Relaxed surfaces of NaClSe2Hf8Si8As4Cu4Te2 (I4/mmm)

Miller indices refer to the conventional cell with roughly a = 3.6 Å, c = 83.6 Å. A slab's termination, or an adsorbate's site, needn't be the most stable one. Unless it was free, the lattice is the bulk crystal's, which may come from another functional.

A (001) slab (4 As, 1 Cl, 4 Cu, 8 Hf, 1 Na, 2 Se, 8 Si and 2 Te atoms), relaxed in r2SCAN+rVV10:
30
Lattice="3.6081 0 0 0 3.6081 0 0 0 53.7181" pbc="T T F"
Te 0 0 7.472
Hf 1.804 1.804 8.894
Si 1.804 0 10.984
Si 0 1.804 10.984
Hf 0 0 13.107
As 1.804 1.804 14.072
Cu 1.804 0 15.798
Cu 0 1.804 15.798
As 0 0 17.522
Hf 1.804 1.804 18.5
Si 1.804 0 20.615
Si 0 1.804 20.615
Hf 0 0 22.722
Se 1.804 1.804 23.822
Cl 0 0 26.859
Na 1.804 1.804 26.859
Se 1.804 1.804 29.896
Hf 0 0 30.996
Si 1.804 0 33.103
Si 0 1.804 33.103
Hf 1.804 1.804 35.218
As 0 0 36.196
Cu 1.804 0 37.92
Cu 0 1.804 37.92
As 1.804 1.804 39.646
Hf 0 0 40.611
Si 1.804 0 42.734
Si 0 1.804 42.734
Hf 1.804 1.804 44.824
Te 0 0 46.246

A (116) slab (20 As, 5 Cl, 20 Cu, 40 Hf, 5 Na, 10 Se, 40 Si and 10 Te atoms), relaxed in r2SCAN+rVV10 with the first 50 atoms held:
150
Lattice="5.1026 0 0 0 42.5343 0 0 0 27.0524" pbc="T T F"
Se 0 2.064 11.562
Cu 1.276 10.18 11.75
Cu 3.827 10.18 11.75
Hf 2.551 17.198 11.737
Hf 2.551 3.145 11.76
As 0 31.983 11.848
Si 1.276 25.326 11.927
Si 3.827 25.326 11.927
Te 0 18.584 11.99
Hf 2.551 32.942 12.023
Hf 0 7.297 12.519
Si 1.276 14.913 12.616
Si 3.827 14.913 12.616
Te 2.551 21.655 12.552
As 2.551 8.256 12.695
Hf 0 23.04 12.806
Cu 1.276 30.059 12.793
Cu 3.827 30.059 12.793
Hf 0 37.094 12.783
Se 2.551 38.175 12.981
As 0 11.647 13.315
Si 1.276 4.988 13.394
Si 3.827 4.988 13.394
Hf 2.551 12.596 13.489
Cl 0 41.157 13.526
Na 2.551 41.157 13.526
Hf 2.551 27.183 13.564
As 0 28.132 13.737
Si 1.276 34.792 13.659
Si 3.827 34.792 13.659
Se 2.551 1.604 14.072
Hf 0 16.739 14.247
Hf 0 2.686 14.27
Cu 1.276 9.721 14.26
Cu 3.827 9.721 14.26
Si 1.276 24.867 14.437
Si 3.827 24.867 14.437
As 2.551 31.524 14.358
Te 2.551 18.125 14.5
Hf 0 32.483 14.533
Hf 2.551 6.838 15.029
Si 1.276 14.454 15.125
Si 3.827 14.454 15.125
Te 0 21.196 15.062
As 0 7.797 15.204
Hf 2.551 22.581 15.315
Cu 1.276 29.6 15.302
Cu 3.827 29.6 15.302
Hf 2.551 36.634 15.292
Se 0 37.716 15.49
Te 2.551 23.363 7.033
As 2.551 9.092 7.519
Si 1.276 15.67 7.739
Si 3.827 15.67 7.739
Hf 0 8.271 7.798
Se 2.551 38.72 7.762
Cl 0 1.106 7.965
Hf 0 24.028 8
Cu 1.257 30.828 8.035
Cu 3.846 30.828 8.035
As 0 12.553 8.068
As 0 28.816 8.201
Hf 0 37.886 8.176
Na 2.551 42.526 8.225
Si 1.265 5.852 8.408
Si 3.837 5.852 8.408
Hf 2.551 13.409 8.526
Hf 2.551 28.17 8.721
Si 1.304 35.619 8.688
Si 3.799 35.619 8.688
Cu 1.278 10.638 9.044
Cu 3.824 10.638 9.044
As 2.551 32.535 9.048
Se 2.551 2.682 9.179
Hf 0 17.541 9.249
Te 2.551 18.893 9.204
Hf 0 3.545 9.295
Si 1.276 25.863 9.426
Si 3.826 25.863 9.426
Hf 0 33.34 9.565
Te 0 22.068 9.935
Hf 2.551 7.773 10.003
Si 1.276 15.313 10.134
Si 3.826 15.313 10.134
As 0 8.76 10.261
Hf 2.551 23.544 10.273
Hf 2.551 37.512 10.345
Cu 1.285 30.517 10.368
Cu 3.817 30.517 10.368
Se 0 38.718 10.576
Cl 2.551 41.361 10.631
As 2.551 12.009 10.77
Si 1.266 5.465 10.876
Si 3.837 5.465 10.876
Hf 0 12.994 10.928
Na 0 41.775 10.919
Hf 0 27.688 11.078
Si 1.256 35.231 11.139
Si 3.846 35.231 11.139
As 2.551 28.583 11.256
As 2.551 11.197 15.797
Si 1.256 4.549 15.914
Si 3.846 4.549 15.914
Hf 0 12.092 15.975
Hf 0 26.786 16.125
Na 0 40.539 16.133
Si 1.266 34.315 16.176
Si 3.837 34.315 16.176
As 2.551 27.771 16.282
Cl 2.551 40.953 16.421
Se 0 1.062 16.476
Hf 2.551 2.268 16.707
Cu 1.285 9.263 16.684
Cu 3.817 9.263 16.684
Hf 2.551 16.236 16.779
As 0 31.02 16.792
Si 1.276 24.467 16.919
Si 3.826 24.467 16.919
Hf 2.551 32.007 17.049
Te 0 17.711 17.117
Hf 0 6.439 17.488
Si 1.276 13.917 17.626
Si 3.826 13.917 17.626
Te 2.551 20.887 17.849
Hf 0 22.239 17.803
Hf 0 36.235 17.757
Se 2.551 37.097 17.874
As 2.551 7.245 18.004
Cu 1.278 29.142 18.008
Cu 3.824 29.142 18.008
Hf 2.551 11.61 18.331
Si 1.304 4.16 18.365
Si 3.799 4.16 18.365
Hf 2.551 26.371 18.527
Si 1.265 33.927 18.644
Si 3.837 33.927 18.644
Na 2.551 39.788 18.827
Hf 0 1.894 18.876
As 0 10.964 18.851
Cu 1.257 8.952 19.018
Cu 3.846 8.952 19.018
As 0 27.226 18.985
Hf 0 15.752 19.052
Cl 0 38.674 19.087
Se 2.551 1.06 19.291
Si 1.276 24.11 19.313
Si 3.827 24.11 19.313
Hf 0 31.509 19.254
As 2.551 30.688 19.533
Te 2.551 16.416 20.02

A (118) slab (20 As, 5 Cl, 20 Cu, 40 Hf, 5 Na, 10 Se, 40 Si and 10 Te atoms), relaxed in r2SCAN+rVV10 with the first 54 atoms held:
150
Lattice="5.1026 0 0 2.5513 43.0666 0 0 0 27.1141" pbc="T T F"
Si 1.276 5.153 11.317
Si 3.827 5.153 11.317
As 2.551 32.192 11.347
Te 5.103 21.841 11.448
As 2.551 11.806 11.627
Hf 5.103 33.139 11.578
Se 5.103 1.736 11.797
Hf 2.551 23.209 11.782
Hf 5.103 12.743 11.855
Hf 2.551 2.804 12.057
Cu 3.827 30.216 12.178
Cu 6.378 30.216 12.178
Cu 1.276 9.827 12.457
Cu 3.827 9.827 12.457
Hf 2.551 37.24 12.578
Hf 5.103 27.301 12.78
Se 5.103 38.308 12.839
Hf 2.551 16.835 12.853
As 2.551 28.238 13.009
Hf 5.103 6.904 13.057
Te 5.103 18.203 13.187
As 2.551 7.852 13.288
Si 3.827 34.891 13.318
Si 6.378 34.891 13.318
Si 3.827 24.937 13.517
Si 6.378 24.937 13.517
Si 1.276 14.502 13.597
Si 3.827 14.502 13.597
Cl 2.551 41.253 13.557
Na 5.103 41.253 13.557
Si 1.276 4.549 13.796
Si 3.827 4.549 13.796
As 5.103 31.587 13.826
Te 2.551 21.236 13.927
As 5.103 11.201 14.105
Hf 2.551 32.535 14.057
Se 2.551 1.131 14.275
Hf 2.551 12.138 14.334
Hf 5.103 22.604 14.261
Hf 5.103 2.2 14.536
Cu 3.827 29.612 14.657
Cu 6.378 29.612 14.657
Cu 1.276 9.223 14.936
Cu 3.827 9.223 14.936
Hf 5.103 36.635 15.057
Hf 5.103 16.23 15.332
Hf 2.551 26.696 15.259
Se 2.551 37.703 15.317
Hf 2.551 6.3 15.536
As 5.103 27.634 15.487
Te 2.551 17.599 15.666
As 5.103 7.247 15.767
Si 3.827 34.286 15.797
Si 6.378 34.286 15.797
Te 5.103 18.796 7.47
Se 5.103 39.147 7.656
As 2.551 8.73 7.791
Cu 1.296 10.761 7.751
Cu 3.807 10.761 7.751
As 2.551 29.436 7.907
Hf 2.551 38.292 8.033
Hf 2.551 17.849 8.141
Hf 5.103 28.604 8.122
Cl 5.103 0.98 8.15
Hf 5.103 8.06 8.316
Na 5.103 42.918 8.334
Si 3.854 35.996 8.431
Si 6.351 35.996 8.431
Si 3.847 26.169 8.6
Si 6.359 26.169 8.6
Si 1.25 15.562 8.669
Si 3.853 15.562 8.669
As 5.103 32.815 8.719
As 5.103 12.45 8.833
Te 2.551 22.647 8.779
Si 1.27 5.69 8.866
Si 3.833 5.69 8.866
Hf 2.551 33.669 9.187
Hf 5.103 23.856 9.34
Hf 2.551 13.256 9.414
Se 2.551 2.48 9.452
Cu 3.82 30.868 9.543
Cu 6.385 30.868 9.543
Hf 5.103 3.328 9.628
Cu 1.264 10.422 10.073
Cu 3.839 10.422 10.073
Hf 5.103 37.801 10.169
Hf 5.103 17.386 10.337
Hf 2.551 27.964 10.297
Se 2.551 38.997 10.471
Hf 2.551 7.51 10.582
As 5.103 28.904 10.615
Te 2.551 18.9 10.673
Cl 5.103 41.632 10.676
As 5.103 8.444 10.844
Si 3.807 35.483 10.843
Si 6.398 35.483 10.843
Si 3.841 25.572 11.028
Si 6.365 25.572 11.028
Na 2.551 42.019 10.994
Si 1.295 15.082 11.094
Si 3.807 15.082 11.094
Si 3.847 24.357 16.02
Si 6.359 24.357 16.02
Si 1.289 13.867 16.086
Si 3.813 13.867 16.086
Na 2.551 40.486 16.12
Si 1.256 3.956 16.271
Si 3.847 3.956 16.271
As 2.551 30.996 16.27
Te 5.103 20.539 16.441
Cl 5.103 40.874 16.438
As 2.551 10.535 16.499
Hf 5.103 31.93 16.532
Se 5.103 0.442 16.643
Hf 5.103 11.475 16.817
Hf 2.551 22.054 16.777
Hf 2.551 1.638 16.945
Cu 3.815 29.017 17.041
Cu 6.39 29.017 17.041
Hf 2.551 36.111 17.486
Cu 1.269 8.571 17.571
Cu 3.834 8.571 17.571
Hf 5.103 26.183 17.7
Se 5.103 36.959 17.662
Hf 2.551 15.584 17.775
Hf 5.103 5.77 17.927
Si 3.821 33.75 18.248
Si 6.384 33.75 18.248
Te 5.103 16.792 18.335
As 2.551 26.989 18.282
As 2.551 6.624 18.395
Si 3.801 23.877 18.445
Si 6.404 23.877 18.445
Si 1.295 13.27 18.514
Si 3.807 13.27 18.514
Si 1.303 3.443 18.683
Si 3.8 3.443 18.683
Hf 2.551 31.379 18.799
Na 5.103 39.588 18.78
Hf 2.551 10.835 18.993
Hf 5.103 21.59 18.973
Cl 2.551 38.459 18.964
Hf 5.103 1.147 19.081
As 5.103 10.004 19.207
As 5.103 30.71 19.323
Cu 3.847 28.678 19.363
Cu 6.358 28.678 19.363
Se 2.551 0.292 19.458
Te 2.551 20.643 19.644

A (114) slab (20 As, 5 Cl, 20 Cu, 40 Hf, 5 Na, 10 Se, 40 Si and 10 Te atoms), relaxed in r2SCAN+rVV10 with the first 52 atoms held:
150
Lattice="5.1026 0 0 2.5513 42.1499 0 0 0 27.3883" pbc="T T F"
Se 2.551 2.082 11.529
Hf 2.551 23.096 11.521
Hf 5.103 3.174 11.662
Si 3.827 34.877 11.673
Si 6.378 34.877 11.673
Si 1.276 14.972 11.815
Si 3.827 14.972 11.815
Hf 5.103 27.277 12.031
As 2.551 28.235 12.148
Hf 2.551 7.363 12.173
As 5.103 8.331 12.291
As 5.103 31.657 12.565
As 2.551 11.753 12.708
Hf 2.551 32.625 12.683
Hf 5.103 12.711 12.825
Si 3.827 25.016 13.04
Si 6.378 25.016 13.04
Si 1.276 5.111 13.183
Si 3.827 5.111 13.183
Hf 5.103 36.814 13.194
Hf 2.551 16.892 13.335
Se 2.551 37.906 13.327
Te 5.103 18.29 13.505
Cu 3.827 29.792 13.623
Cu 6.378 29.792 13.623
Na 2.551 40.915 13.694
Cl 5.103 40.915 13.694
Cu 1.276 9.887 13.765
Cu 3.827 9.887 13.765
Te 2.551 21.389 13.883
Se 5.103 1.774 14.061
Hf 5.103 22.787 14.054
Hf 2.551 2.865 14.194
Si 3.827 34.568 14.205
Si 6.378 34.568 14.205
Si 1.276 14.663 14.348
Si 3.827 14.663 14.348
Hf 2.551 26.968 14.563
Hf 5.103 7.054 14.705
As 5.103 27.926 14.68
As 2.551 8.022 14.823
As 2.551 31.348 15.098
As 5.103 11.445 15.241
Hf 5.103 32.316 15.216
Hf 2.551 12.402 15.357
Si 3.827 24.707 15.573
Si 6.378 24.707 15.573
Si 1.276 4.802 15.716
Si 3.827 4.802 15.716
Hf 2.551 36.505 15.727
Hf 5.103 16.583 15.867
Se 5.103 37.597 15.86
As 5.103 32.348 7.359
As 2.551 12.372 7.492
Te 5.103 18.304 7.729
Hf 2.551 33.106 7.862
Cl 5.103 40.216 7.918
Hf 5.103 13.122 7.986
Se 2.551 38.066 8.011
Si 3.824 25.726 8.126
Si 6.381 25.726 8.126
Si 1.275 5.732 8.269
Si 3.827 5.732 8.269
Na 2.551 41.082 8.272
Hf 2.551 17.387 8.465
Cu 3.851 30.553 8.544
Cu 6.355 30.553 8.544
Hf 5.103 37.544 8.508
Te 2.551 22.208 8.608
Cu 1.294 10.596 8.687
Cu 3.808 10.596 8.687
Hf 5.103 23.494 9.004
Se 5.103 2.34 9.076
Si 3.838 35.189 9.14
Si 6.367 35.189 9.14
Hf 2.551 3.522 9.253
Si 1.275 15.194 9.275
Si 3.828 15.194 9.275
As 5.103 28.6 9.287
As 2.551 8.656 9.439
Hf 2.551 27.653 9.533
Hf 5.103 7.701 9.663
As 2.551 31.911 10.105
Hf 5.103 32.919 10.179
As 5.103 11.975 10.251
Hf 2.551 12.968 10.324
Si 3.825 25.362 10.523
Si 6.38 25.362 10.523
Si 1.272 5.439 10.674
Si 3.83 5.439 10.674
Hf 2.551 37.115 10.711
Hf 5.103 17.161 10.768
Te 2.551 18.665 10.896
Se 5.103 38.265 10.934
Cl 2.551 40.748 10.892
Na 5.103 41.303 11.037
Cu 3.869 30.024 11.072
Cu 6.336 30.024 11.072
Cu 1.323 10.099 11.213
Cu 3.78 10.099 11.213
Te 5.103 21.716 11.299
Te 2.551 17.964 16.09
Cu 3.874 29.58 16.175
Cu 6.331 29.58 16.175
Cu 1.318 9.655 16.316
Cu 3.785 9.655 16.316
Na 5.103 40.526 16.351
Se 2.551 1.414 16.454
Te 5.103 21.014 16.492
Cl 2.551 41.081 16.496
Hf 2.551 22.518 16.62
Hf 5.103 2.564 16.677
Si 3.824 34.24 16.714
Si 6.381 34.24 16.714
Si 1.274 14.318 16.865
Si 3.829 14.318 16.865
Hf 5.103 26.711 17.065
As 2.551 27.704 17.137
Hf 2.551 6.761 17.209
As 5.103 7.768 17.284
Hf 2.551 31.978 17.725
Hf 5.103 12.026 17.856
As 5.103 31.023 17.949
As 2.551 11.079 18.101
Si 3.826 24.485 18.113
Si 6.379 24.485 18.113
Hf 5.103 36.157 18.135
Si 1.287 4.49 18.249
Si 3.815 4.49 18.249
Se 2.551 37.339 18.313
Hf 2.551 16.185 18.385
Cu 3.846 29.083 18.701
Cu 6.36 29.083 18.701
Cu 1.299 9.126 18.844
Cu 3.803 9.126 18.844
Te 5.103 17.471 18.78
Hf 2.551 2.135 18.881
Hf 5.103 22.292 18.923
Si 3.826 33.947 19.12
Si 6.379 33.947 19.12
Na 2.551 40.747 19.116
Si 1.273 13.953 19.262
Si 3.829 13.953 19.262
Se 5.103 1.613 19.378
Hf 2.551 26.557 19.402
Hf 5.103 6.574 19.526
Cl 5.103 41.613 19.471
Te 2.551 21.375 19.659
As 5.103 27.307 19.896
As 2.551 7.331 20.029

A (112) slab (20 As, 5 Cl, 20 Cu, 40 Hf, 5 Na, 10 Se, 40 Si and 10 Te atoms), relaxed in r2SCAN+rVV10 with the first 54 atoms held:
150
Lattice="5.1026 0 0 0 41.9177 0 0 0 27.5429" pbc="T T F"
Si 1.276 25.698 11.533
Si 3.827 25.698 11.533
Hf 0 8.025 11.733
As 2.551 8.999 11.793
Cu 1.276 30.501 11.826
Cu 3.827 30.501 11.826
As 0 12.44 12.002
Hf 2.551 13.403 12.061
Si 1.276 35.303 12.118
Si 3.827 35.303 12.118
Hf 0 17.607 12.317
Te 2.551 19.013 12.403
Te 0 22.129 12.593
Hf 2.551 23.535 12.679
Si 1.276 5.838 12.878
Si 3.827 5.838 12.878
Hf 0 27.738 12.935
As 2.551 28.702 12.994
Cu 1.276 10.64 13.171
Cu 3.827 10.64 13.171
As 0 32.143 13.204
Hf 2.551 33.116 13.263
Si 1.276 15.443 13.463
Si 3.827 15.443 13.463
Hf 0 37.329 13.52
Se 2.551 38.426 13.587
Cl 0 41.452 13.771
Na 2.551 41.452 13.771
Se 2.551 2.56 13.956
Hf 0 3.657 14.023
Si 1.276 25.543 14.079
Si 3.827 25.543 14.079
Hf 2.551 7.87 14.28
As 0 8.843 14.339
Cu 1.276 30.346 14.372
Cu 3.827 30.346 14.372
As 2.551 12.284 14.549
Hf 0 13.247 14.608
Si 1.276 35.148 14.665
Si 3.827 35.148 14.665
Hf 2.551 17.451 14.864
Te 0 18.857 14.95
Te 2.551 21.973 15.14
Hf 0 23.379 15.225
Si 1.276 5.683 15.424
Si 3.827 5.683 15.424
Hf 2.551 27.583 15.482
As 0 28.546 15.541
Cu 1.276 10.485 15.717
Cu 3.827 10.485 15.717
As 2.551 31.987 15.75
Hf 0 32.961 15.81
Si 1.276 15.288 16.01
Si 3.827 15.288 16.01
Te 0 23.205 6.889
As 2.551 28.982 7.729
Hf 2.551 23.945 7.797
Si 1.286 6.154 7.948
Si 3.817 6.154 7.948
As 0 32.59 7.95
Hf 0 28.173 8.074
Cl 0 40.429 8.072
Cu 1.281 10.934 8.343
Cu 3.822 10.934 8.343
Se 2.551 38.289 8.272
Hf 2.551 33.354 8.41
Na 2.551 41.319 8.359
Si 1.26 15.634 8.507
Si 3.843 15.634 8.507
As 0 9.015 8.837
Hf 0 37.784 8.798
Se 2.551 2.812 8.959
As 2.551 12.806 9.035
Si 1.272 25.934 9
Si 3.83 25.934 9
Cu 1.272 30.708 8.991
Cu 3.83 30.708 8.991
Hf 0 4.007 9.083
Hf 2.551 8.218 9.236
Hf 0 13.479 9.565
Te 0 18.989 9.602
Si 1.267 35.478 9.572
Si 3.836 35.478 9.572
Hf 2.551 17.655 9.795
Te 2.551 22.225 9.941
Hf 0 23.729 10.111
Si 1.276 5.999 10.368
Si 3.827 5.999 10.368
Hf 2.551 27.944 10.404
As 0 28.966 10.474
Cu 1.271 10.779 10.7
Cu 3.831 10.779 10.7
As 2.551 32.214 10.672
Hf 0 33.265 10.719
Si 1.278 15.563 10.94
Si 3.825 15.563 10.94
Hf 2.551 37.492 11.026
Cl 2.551 41.096 10.992
Na 0 41.655 11.091
Se 0 38.638 11.179
Se 0 2.673 11.45
Hf 2.551 3.792 11.494
Hf 2.551 37.194 16.049
Se 0 38.313 16.093
Se 0 2.348 16.364
Hf 2.551 3.494 16.517
Na 0 41.249 16.452
Si 1.278 25.423 16.603
Si 3.825 25.423 16.603
Cl 2.551 41.808 16.551
Hf 0 7.721 16.823
Cu 1.271 30.207 16.843
Cu 3.831 30.207 16.843
As 2.551 8.772 16.87
As 0 12.02 17.069
Hf 2.551 13.042 17.139
Si 1.276 34.987 17.175
Si 3.827 34.987 17.175
Hf 0 17.257 17.432
Te 2.551 18.761 17.602
Hf 2.551 23.331 17.748
Te 0 21.997 17.941
Si 1.267 5.508 17.971
Si 3.836 5.508 17.971
Hf 0 27.507 17.978
Hf 2.551 32.768 18.306
Si 1.272 15.052 18.543
Si 3.83 15.052 18.543
As 2.551 28.179 18.508
Hf 0 36.979 18.46
Cu 1.272 10.278 18.552
Cu 3.83 10.278 18.552
Se 2.551 38.174 18.583
Hf 0 3.202 18.745
As 0 31.971 18.706
Si 1.26 25.352 19.035
Si 3.843 25.352 19.035
Hf 2.551 7.632 19.133
Cu 1.281 30.051 19.2
Cu 3.822 30.051 19.2
Na 2.551 41.585 19.184
Se 2.551 2.697 19.271
Cl 0 0.557 19.471
Hf 0 12.813 19.469
As 0 8.396 19.593
Si 1.286 34.832 19.594
Si 3.817 34.832 19.594
Hf 2.551 17.041 19.746
As 2.551 12.004 19.814
Te 0 17.781 20.654

A (110) slab (20 As, 5 Cl, 20 Cu, 40 Hf, 5 Na, 10 Se, 40 Si and 10 Te atoms), relaxed in r2SCAN+rVV10 with the first 42 atoms held:
150
Lattice="5.1026 0 0 -2.5513 41.8399 0 0 0 27.7565" pbc="T T F"
Si 1.276 6.238 12.603
Si 3.827 6.238 12.603
Cu 1.276 11.049 12.603
Cu 3.827 11.049 12.603
Si 1.276 15.861 12.603
Si 3.827 15.861 12.603
Si -1.276 25.979 12.603
Si 1.276 25.979 12.603
Cu -1.276 30.791 12.603
Cu 1.276 30.791 12.603
Si -1.276 35.602 12.603
Si 1.276 35.602 12.603
Na 0 0 13.878
Cl 2.551 0 13.878
Se 0 3.031 13.878
Hf 2.551 4.131 13.878
Hf 0 8.351 13.878
As 2.551 9.326 13.878
As 0 12.774 13.878
Hf 2.551 13.739 13.878
Hf 0 17.951 13.878
Te 2.551 19.359 13.878
Te 0 22.481 13.878
Hf 2.551 23.889 13.878
Hf 0 28.101 13.878
As 2.551 29.066 13.878
As 0 32.513 13.878
Hf 2.551 33.489 13.878
Hf 0 37.709 13.878
Se 2.551 38.809 13.878
Si 1.276 6.238 15.154
Si 3.827 6.238 15.154
Cu 1.276 11.049 15.154
Cu 3.827 11.049 15.154
Si 1.276 15.861 15.154
Si 3.827 15.861 15.154
Si -1.276 25.979 15.154
Si 1.276 25.979 15.154
Cu -1.276 30.791 15.154
Cu 1.276 30.791 15.154
Si -1.276 35.602 15.154
Si 1.276 35.602 15.154
Si 1.27 6.26 7.681
Si 3.833 6.26 7.681
Si -1.282 35.58 7.681
Si 1.282 35.58 7.681
Te 2.551 18.665 8.136
Te 0 23.175 8.136
Cl 2.551 0 8.309
Na 0 0 8.584
As 2.551 9.344 8.577
As 0 12.794 8.634
As 2.551 29.046 8.634
As 0 32.496 8.577
Se 0 3.103 8.851
Hf 2.551 4.159 8.924
Hf 0 8.384 8.851
Hf 2.551 33.456 8.851
Hf 0 37.681 8.924
Se 2.551 38.737 8.851
Hf 2.551 13.566 9.007
Hf 0 17.835 8.973
Hf 2.551 24.005 8.973
Hf 0 28.274 9.007
Cu 1.282 11.051 9.874
Cu 3.821 11.051 9.874
Cu -1.27 30.789 9.874
Cu 1.27 30.789 9.874
Si 1.281 15.772 10.046
Si 3.821 15.772 10.046
Si -1.27 26.068 10.046
Si 1.27 26.068 10.046
Si 1.272 6.263 10.099
Si 3.83 6.263 10.099
Si -1.279 35.577 10.099
Si 1.279 35.577 10.099
Na 2.551 0 11.082
Cl 0 0 11.243
Te 0 19.409 11.227
Te 2.551 22.43 11.227
Hf 0 4.098 11.342
Hf 2.551 8.409 11.283
As 0 9.412 11.307
Hf 0 13.682 11.34
Hf 2.551 17.9 11.298
Hf 0 23.94 11.298
Hf 2.551 28.158 11.34
As 2.551 32.428 11.307
Hf 0 33.431 11.283
Hf 2.551 37.742 11.342
Se 2.551 3.021 11.381
As 2.551 12.729 11.391
As 0 29.111 11.391
Se 0 38.819 11.381
Se 2.551 2.95 16.338
Se 0 38.89 16.338
Hf 0 4.145 16.369
Hf 2.551 8.365 16.426
As 0 9.302 16.395
As 2.551 12.743 16.44
Hf 0 13.692 16.446
Hf 2.551 28.148 16.446
As 0 29.097 16.44
As 2.551 32.538 16.395
Hf 0 33.475 16.426
Hf 2.551 37.695 16.369
Hf 2.551 17.954 16.508
Te 0 19.336 16.505
Te 2.551 22.504 16.505
Hf 0 23.886 16.508
Cl 0 0 16.585
Na 2.551 0 16.645
Cu 1.265 11.034 17.626
Cu 3.837 11.034 17.626
Cu -1.286 30.806 17.626
Cu 1.286 30.806 17.626
Si 1.273 6.243 17.721
Si 3.829 6.243 17.721
Si 1.274 15.796 17.704
Si 3.829 15.796 17.704
Si -1.277 26.044 17.704
Si 1.277 26.044 17.704
Si -1.278 35.597 17.721
Si 1.278 35.597 17.721
Hf 2.551 4.078 18.609
Hf 0 37.762 18.609
Hf 0 8.417 18.8
Hf 2.551 33.423 18.8
Hf 2.551 13.637 18.949
Hf 0 28.203 18.949
Hf 0 17.817 19
Hf 2.551 24.023 19
Se 0 3.305 19.092
Se 2.551 38.535 19.092
Na 0 0 19.238
Te 2.551 19.131 19.271
Te 0 22.709 19.271
Cl 2.551 0 19.437
As 0 12.782 19.374
As 2.551 29.058 19.374
As 2.551 8.921 19.461
As 0 32.918 19.461
Cu 1.285 10.873 19.974
Cu 3.818 10.873 19.974
Cu -1.266 30.967 19.974
Cu 1.266 30.967 19.974
Si 1.277 15.703 20.135
Si 3.826 15.703 20.135
Si -1.274 26.137 20.135
Si 1.274 26.137 20.135

A (110) slab (20 As, 5 Cl, 20 Cu, 40 Hf, 5 Na, 10 Se, 40 Si and 10 Te atoms), relaxed in r2SCAN+rVV10 with the first 60 atoms held:
150
Lattice="5.1026 0 0 -2.5513 41.8399 0 0 0 26.4809" pbc="T T F"
Cl 0 0 11.327
Na 2.551 0 11.327
Se 2.551 3.031 11.327
Hf 0 4.131 11.327
Hf 2.551 8.351 11.327
As 0 9.326 11.327
As 2.551 12.774 11.327
Hf 0 13.739 11.327
Hf 2.551 17.951 11.327
Te 0 19.359 11.327
Te 2.551 22.481 11.327
Hf 0 23.889 11.327
Hf 2.551 28.101 11.327
As 0 29.066 11.327
As 2.551 32.513 11.327
Hf 0 33.489 11.327
Hf 2.551 37.709 11.327
Se 0 38.809 11.327
Si 1.276 6.238 12.603
Si 3.827 6.238 12.603
Cu 1.276 11.049 12.603
Cu 3.827 11.049 12.603
Si 1.276 15.861 12.603
Si 3.827 15.861 12.603
Si -1.276 25.979 12.603
Si 1.276 25.979 12.603
Cu -1.276 30.791 12.603
Cu 1.276 30.791 12.603
Si -1.276 35.602 12.603
Si 1.276 35.602 12.603
Na 0 0 13.878
Cl 2.551 0 13.878
Se 0 3.031 13.878
Hf 2.551 4.131 13.878
Hf 0 8.351 13.878
As 2.551 9.326 13.878
As 0 12.774 13.878
Hf 2.551 13.739 13.878
Hf 0 17.951 13.878
Te 2.551 19.359 13.878
Te 0 22.481 13.878
Hf 2.551 23.889 13.878
Hf 0 28.101 13.878
As 2.551 29.066 13.878
As 0 32.513 13.878
Hf 2.551 33.489 13.878
Hf 0 37.709 13.878
Se 2.551 38.809 13.878
Si 1.276 6.238 15.154
Si 3.827 6.238 15.154
Cu 1.276 11.049 15.154
Cu 3.827 11.049 15.154
Si 1.276 15.861 15.154
Si 3.827 15.861 15.154
Si -1.276 25.979 15.154
Si 1.276 25.979 15.154
Cu -1.276 30.791 15.154
Cu 1.276 30.791 15.154
Si -1.276 35.602 15.154
Si 1.276 35.602 15.154
Si 1.291 15.755 7.646
Si 3.811 15.755 7.646
Si -1.26 26.085 7.646
Si 1.26 26.085 7.646
Si 1.261 6.292 7.652
Si 3.842 6.292 7.652
Si -1.291 35.548 7.652
Si 1.291 35.548 7.652
Cu 1.274 11.072 7.766
Cu 3.829 11.072 7.766
Cu -1.277 30.768 7.766
Cu 1.277 30.768 7.766
As 0 12.981 8.34
As 2.551 28.859 8.34
As 2.551 9.174 8.354
As 0 32.666 8.354
Cl 2.551 0 8.46
Te 2.551 19.157 8.547
Te 0 22.683 8.547
Na 0 0 8.679
Se 0 3.139 8.825
Hf 0 8.415 8.826
Hf 2.551 13.668 8.834
Hf 0 17.85 8.811
Hf 2.551 23.99 8.811
Hf 0 28.172 8.834
Hf 2.551 33.425 8.826
Se 2.551 38.701 8.825
Hf 2.551 4.191 8.897
Hf 0 37.649 8.897
Si 1.275 6.271 10.08
Si 3.827 6.271 10.08
Cu 1.279 11.038 10.128
Cu 3.823 11.038 10.128
Si 1.272 15.829 10.078
Si 3.83 15.829 10.078
Si -1.279 26.011 10.078
Si 1.279 26.011 10.078
Cu -1.272 30.802 10.128
Cu 1.272 30.802 10.128
Si -1.276 35.568 10.08
Si 1.276 35.568 10.08
Se 2.551 2.95 16.337
Se 0 38.89 16.337
Hf 0 4.14 16.362
Hf 2.551 8.366 16.429
As 0 9.413 16.411
As 2.551 12.665 16.411
Hf 0 13.691 16.419
Hf 2.551 28.149 16.419
As 0 29.175 16.411
As 2.551 32.427 16.411
Hf 0 33.474 16.429
Hf 2.551 37.7 16.362
Hf 2.551 17.907 16.455
Te 0 19.412 16.53
Te 2.551 22.428 16.53
Hf 0 23.933 16.455
Cl 0 0 16.586
Na 2.551 0 16.656
Si 1.275 6.24 17.707
Si 3.828 6.24 17.707
Si 1.277 15.783 17.705
Si 3.826 15.783 17.705
Si -1.274 26.057 17.705
Si 1.274 26.057 17.705
Si -1.277 35.6 17.707
Si 1.277 35.6 17.707
Cu 1.278 11.024 17.994
Cu 3.825 11.024 17.994
Cu -1.274 30.815 17.994
Cu 1.274 30.815 17.994
Hf 2.551 4.077 18.605
Hf 0 37.763 18.605
Hf 0 8.43 18.743
Hf 2.551 33.41 18.743
Hf 2.551 13.606 18.759
Hf 0 17.844 18.786
Hf 2.551 23.996 18.786
Hf 0 28.234 18.759
Se 0 3.313 19.102
Se 2.551 38.527 19.102
Na 0 0 19.241
As 2.551 9.218 19.159
As 0 12.822 19.155
As 2.551 29.018 19.155
As 0 32.622 19.159
Cl 2.551 0 19.443
Te 2.551 18.676 19.625
Te 0 23.164 19.625
